Relaxed structures: K4InBr5

Films of K4InBr5 with (001) faces were cut to different thicknesses. Each has the bulk's composition, and bare surfaces. The in-plane lattice was held at the bulk's, and all atoms relaxed.

K4InBr5 (I4/m), relaxed in r2SCAN+D4:
{"group": "I4/m", "cell": {"a": 10.472, "c": 6.608}, "sites": [["Br", "2b", 0, 0, 0.5], ["Br", "8h", 0.1018, 0.3049, 0], ["In", "2a", 0, 0, 0], ["K", "8h", 0.1023, 0.3002, 0.5]]}

The (001) surface of K4InBr5 (I4/m), 6.5 Å film, relaxed in HSE06:
20
Lattice="10.5595 0 0 0 10.5595 0 0 0 16.2675" pbc="T T F"
Br 4.197 2.069 6.443
Br 8.49 4.197 6.443
In 5.28 5.28 6.403
Br 2.069 6.363 6.443
Br 6.363 8.49 6.443
K 7.366 1.094 6.566
K 1.094 3.193 6.566
K 9.465 7.366 6.566
K 3.193 9.465 6.566
Br 0 0 6.796
Br 5.28 5.28 9.472
K 4.186 2.087 9.701
K 8.473 4.186 9.701
K 2.087 6.374 9.701
K 6.374 8.473 9.701
Br 7.349 1.083 9.824
Br 1.083 3.21 9.824
Br 9.476 7.349 9.824
Br 3.21 9.476 9.824
In 0 0 9.865

The (001) surface of K4InBr5 (I4/m), 6.5 Å film, relaxed in PBEsol:
20
Lattice="10.3492 0 0 0 10.3492 0 0 0 16.2675" pbc="T T F"
In 5.175 5.175 6.447
Br 4.125 2.052 6.479
Br 8.297 4.125 6.479
Br 2.052 6.224 6.479
Br 6.224 8.297 6.479
K 7.222 1.067 6.582
K 1.067 3.127 6.582
K 9.282 7.222 6.582
K 3.127 9.282 6.582
Br 0 0 6.799
Br 5.175 5.175 9.469
K 4.107 2.047 9.685
K 8.302 4.107 9.685
K 2.047 6.242 9.685
K 6.242 8.302 9.685
In 0 0 9.821
Br 7.227 1.05 9.788
Br 1.05 3.123 9.788
Br 9.299 7.227 9.788
Br 3.123 9.299 9.788

The (001) surface of K4InBr5 (I4/m), 6.5 Å film, relaxed in r2SCAN:
20
Lattice="10.4655 0 0 0 10.4655 0 0 0 16.2675" pbc="T T F"
In 5.233 5.233 6.356
Br 4.162 2.051 6.466
Br 8.414 4.162 6.466
Br 2.051 6.304 6.466
Br 6.304 8.414 6.466
K 7.304 1.085 6.567
K 1.085 3.162 6.567
K 9.381 7.304 6.567
K 3.162 9.381 6.567
Br 0 0 6.881
Br 5.233 5.233 9.386
K 4.148 2.071 9.7
K 8.395 4.148 9.7
K 2.071 6.318 9.7
K 6.318 8.395 9.7
Br 7.284 1.071 9.801
Br 1.071 3.182 9.801
Br 9.395 7.284 9.801
Br 3.182 9.395 9.801
In 0 0 9.911

The (001) surface of K4InBr5 (I4/m), 6.5 Å film, relaxed in r2SCAN+D4:
20
Lattice="10.4723 0 0 0 10.4723 0 0 0 16.2675" pbc="T T F"
In 5.236 5.236 6.363
Br 4.162 2.048 6.476
Br 8.425 4.162 6.476
Br 2.048 6.31 6.476
Br 6.31 8.425 6.476
K 7.307 1.086 6.566
K 1.086 3.165 6.566
K 9.386 7.307 6.566
K 3.165 9.386 6.566
Br 0 0 6.879
Br 5.236 5.236 9.388
K 4.15 2.071 9.702
K 8.401 4.15 9.702
K 2.071 6.322 9.702
K 6.322 8.401 9.702
Br 7.284 1.074 9.792
Br 1.074 3.188 9.792
Br 9.398 7.284 9.792
Br 3.188 9.398 9.792
In 0 0 9.905

The (001) surface of K4InBr5 (I4/m), 9.8 Å film, relaxed in HSE06:
30
Lattice="10.5595 0 0 0 10.5595 0 0 0 19.535" pbc="T T F"
Br 0 0 6.403
K 7.396 1.076 6.487
Br 4.226 2.1 6.468
K 1.076 3.163 6.487
Br 8.459 4.226 6.468
In 5.28 5.28 6.52
Br 2.1 6.334 6.468
K 9.484 7.396 6.487
Br 6.334 8.459 6.468
K 3.163 9.484 6.487
In 0 0 9.768
Br 7.377 1.073 9.768
K 4.204 2.089 9.768
Br 1.073 3.183 9.768
K 8.47 4.204 9.768
Br 5.28 5.28 9.768
K 2.089 6.355 9.768
Br 9.487 7.377 9.768
K 6.355 8.47 9.768
Br 3.183 9.487 9.768
K 7.396 1.076 13.048
K 1.076 3.163 13.048
In 5.28 5.28 13.015
K 9.484 7.396 13.048
K 3.163 9.484 13.048
Br 0 0 13.132
Br 4.226 2.1 13.067
Br 8.459 4.226 13.067
Br 2.1 6.334 13.067
Br 6.334 8.459 13.067

The (001) surface of K4InBr5 (I4/m), 9.8 Å film, relaxed in PBEsol:
30
Lattice="10.3492 0 0 0 10.3492 0 0 0 19.535" pbc="T T F"
Br 0 0 6.484
K 7.248 1.053 6.541
Br 4.148 2.076 6.528
K 1.053 3.101 6.541
Br 8.274 4.148 6.528
Br 2.076 6.201 6.528
K 9.296 7.248 6.541
Br 6.201 8.274 6.528
K 3.101 9.296 6.541
In 5.175 5.175 6.614
In 0 0 9.768
Br 7.243 1.045 9.768
K 4.122 2.049 9.768
Br 1.045 3.106 9.768
K 8.301 4.122 9.768
Br 5.175 5.175 9.768
K 2.049 6.228 9.768
Br 9.305 7.243 9.768
K 6.228 8.301 9.768
Br 3.106 9.305 9.768
In 5.175 5.175 12.921
K 7.248 1.053 12.994
Br 4.148 2.076 13.007
K 1.053 3.101 12.994
Br 8.274 4.148 13.007
Br 2.076 6.201 13.007
K 9.296 7.248 12.994
Br 6.201 8.274 13.007
K 3.101 9.296 12.994
Br 0 0 13.051

The (001) surface of K4InBr5 (I4/m), 9.8 Å film, relaxed in r2SCAN:
30
Lattice="10.4655 0 0 0 10.4655 0 0 0 19.535" pbc="T T F"
Br 0 0 6.43
K 7.331 1.067 6.505
Br 4.188 2.08 6.505
K 1.067 3.135 6.505
Br 8.385 4.188 6.505
In 5.233 5.233 6.548
Br 2.08 6.277 6.505
K 9.398 7.331 6.505
Br 6.277 8.385 6.505
K 3.135 9.398 6.505
In 0 0 9.768
Br 7.307 1.065 9.768
K 4.165 2.07 9.768
Br 1.065 3.158 9.768
K 8.395 4.165 9.768
Br 5.233 5.233 9.768
K 2.07 6.301 9.768
Br 9.401 7.307 9.768
K 6.301 8.395 9.768
Br 3.158 9.401 9.768
K 7.331 1.067 13.03
Br 4.188 2.08 13.03
K 1.067 3.135 13.03
Br 8.385 4.188 13.03
In 5.233 5.233 12.987
Br 2.08 6.277 13.03
K 9.398 7.331 13.03
Br 6.277 8.385 13.03
K 3.135 9.398 13.03
Br 0 0 13.105

The (001) surface of K4InBr5 (I4/m), 9.8 Å film, relaxed in r2SCAN+D4:
30
Lattice="10.4723 0 0 0 10.4723 0 0 0 19.535" pbc="T T F"
Br 0 0 6.409
K 7.33 1.069 6.504
Br 4.186 2.076 6.517
K 1.069 3.142 6.504
Br 8.396 4.186 6.517
Br 2.076 6.286 6.517
K 9.403 7.33 6.504
Br 6.286 8.396 6.517
K 3.142 9.403 6.504
In 5.236 5.236 6.551
In 0 0 9.768
Br 7.29 1.073 9.768
K 4.166 2.074 9.768
Br 1.073 3.183 9.768
K 8.399 4.166 9.768
Br 5.236 5.236 9.768
K 2.074 6.307 9.768
Br 9.399 7.29 9.768
K 6.307 8.399 9.768
Br 3.183 9.399 9.768
K 7.33 1.069 13.031
Br 4.186 2.076 13.018
K 1.069 3.142 13.031
Br 8.396 4.186 13.018
In 5.236 5.236 12.984
Br 2.076 6.286 13.018
K 9.403 7.33 13.031
Br 6.286 8.396 13.018
K 3.142 9.403 13.031
Br 0 0 13.126

The (001) surface of K4InBr5 (I4/m), 13.1 Å film, relaxed in HSE06:
40
Lattice="10.5595 0 0 0 10.5595 0 0 0 22.8026" pbc="T T F"
In 5.28 5.28 6.301
Br 4.201 2.069 6.412
Br 8.491 4.201 6.412
Br 2.069 6.359 6.412
Br 6.359 8.491 6.412
K 7.367 1.094 6.479
K 1.094 3.192 6.479
K 9.465 7.367 6.479
K 3.192 9.465 6.479
Br 0 0 6.58
Br 5.28 5.28 9.347
In 0 0 9.711
K 4.213 2.12 9.707
K 8.439 4.213 9.707
K 2.12 6.347 9.707
K 6.347 8.439 9.707
Br 7.379 1.06 9.762
Br 1.06 3.18 9.762
Br 9.499 7.379 9.762
Br 3.18 9.499 9.762
Br 4.22 2.099 13.04
Br 8.46 4.22 13.04
Br 2.099 6.34 13.04
Br 6.34 8.46 13.04
K 7.4 1.067 13.095
K 1.067 3.16 13.095
In 5.28 5.28 13.092
K 9.492 7.4 13.095
K 3.16 9.492 13.095
Br 0 0 13.455
Br 5.28 5.28 16.222
K 4.185 2.088 16.323
K 8.472 4.185 16.323
K 2.088 6.374 16.323
K 6.374 8.472 16.323
Br 7.348 1.079 16.391
Br 1.079 3.211 16.391
Br 9.48 7.348 16.391
Br 3.211 9.48 16.391
In 0 0 16.502

The (001) surface of K4InBr5 (I4/m), 13.1 Å film, relaxed in PBEsol:
40
Lattice="10.3492 0 0 0 10.3492 0 0 0 22.8026" pbc="T T F"
In 5.175 5.175 6.424
Br 4.129 2.052 6.506
Br 8.298 4.129 6.506
Br 2.052 6.22 6.506
Br 6.22 8.298 6.506
K 7.227 1.066 6.567
K 1.066 3.122 6.567
K 9.283 7.227 6.567
K 3.122 9.283 6.567
Br 0 0 6.699
Br 5.175 5.175 9.435
K 4.13 2.08 9.743
K 8.269 4.13 9.743
K 2.08 6.219 9.743
K 6.219 8.269 9.743
In 0 0 9.797
Br 7.247 1.029 9.791
Br 1.029 3.102 9.791
Br 9.32 7.247 9.791
Br 3.102 9.32 9.791
Br 4.146 2.072 13.012
Br 8.277 4.146 13.012
In 5.175 5.175 13.006
Br 2.072 6.203 13.012
Br 6.203 8.277 13.012
K 7.254 1.045 13.059
K 1.045 3.095 13.059
K 9.305 7.254 13.059
K 3.095 9.305 13.059
Br 0 0 13.368
Br 5.175 5.175 16.103
K 4.108 2.052 16.236
K 8.297 4.108 16.236
K 2.052 6.241 16.236
K 6.241 8.297 16.236
Br 7.226 1.045 16.296
Br 1.045 3.123 16.296
Br 9.304 7.226 16.296
Br 3.123 9.304 16.296
In 0 0 16.379

The (001) surface of K4InBr5 (I4/m), 13.1 Å film, relaxed in r2SCAN:
40
Lattice="10.4655 0 0 0 10.4655 0 0 0 22.8026" pbc="T T F"
In 5.233 5.233 6.272
K 7.3 1.087 6.516
Br 4.162 2.049 6.461
K 1.087 3.165 6.516
Br 8.417 4.162 6.461
Br 2.049 6.303 6.461
K 9.378 7.3 6.516
Br 6.303 8.417 6.461
K 3.165 9.378 6.516
Br 0 0 6.704
Br 5.233 5.233 9.265
K 4.175 2.109 9.726
K 8.356 4.175 9.726
K 2.109 6.29 9.726
K 6.29 8.356 9.726
In 0 0 9.778
Br 7.308 1.048 9.773
Br 1.048 3.158 9.773
Br 9.417 7.308 9.773
Br 3.158 9.417 9.773
Br 4.184 2.075 13.029
Br 8.391 4.184 13.029
In 5.233 5.233 13.025
Br 2.075 6.281 13.029
Br 6.281 8.391 13.029
K 7.342 1.058 13.077
K 1.058 3.124 13.077
K 9.408 7.342 13.077
K 3.124 9.408 13.077
Br 0 0 13.537
Br 5.233 5.233 16.098
Br 7.282 1.071 16.342
K 4.146 2.068 16.287
Br 1.071 3.184 16.342
K 8.398 4.146 16.287
K 2.068 6.32 16.287
Br 9.395 7.282 16.342
K 6.32 8.398 16.287
Br 3.184 9.395 16.342
In 0 0 16.531

The (001) surface of K4InBr5 (I4/m), 13.1 Å film, relaxed in r2SCAN+D4:
40
Lattice="10.4723 0 0 0 10.4723 0 0 0 22.8026" pbc="T T F"
In 5.236 5.236 6.296
K 7.301 1.089 6.52
Br 4.162 2.047 6.477
K 1.089 3.171 6.52
Br 8.426 4.162 6.477
Br 2.047 6.311 6.477
K 9.383 7.301 6.52
Br 6.311 8.426 6.477
K 3.171 9.383 6.52
Br 0 0 6.689
Br 5.236 5.236 9.289
K 4.174 2.106 9.728
K 8.367 4.174 9.728
K 2.106 6.299 9.728
K 6.299 8.367 9.728
In 0 0 9.79
Br 7.289 1.061 9.778
Br 1.061 3.183 9.778
Br 9.412 7.289 9.778
Br 3.183 9.412 9.778
Br 4.176 2.053 13.025
Br 8.42 4.176 13.025
In 5.236 5.236 13.013
Br 2.053 6.297 13.025
Br 6.297 8.42 13.025
K 7.342 1.063 13.074
K 1.063 3.13 13.074
K 9.41 7.342 13.074
K 3.13 9.41 13.074
Br 0 0 13.514
Br 5.236 5.236 16.114
Br 7.283 1.075 16.325
K 4.147 2.065 16.282
Br 1.075 3.19 16.325
K 8.407 4.147 16.282
K 2.065 6.325 16.282
Br 9.398 7.283 16.325
K 6.325 8.407 16.282
Br 3.19 9.398 16.325
In 0 0 16.506
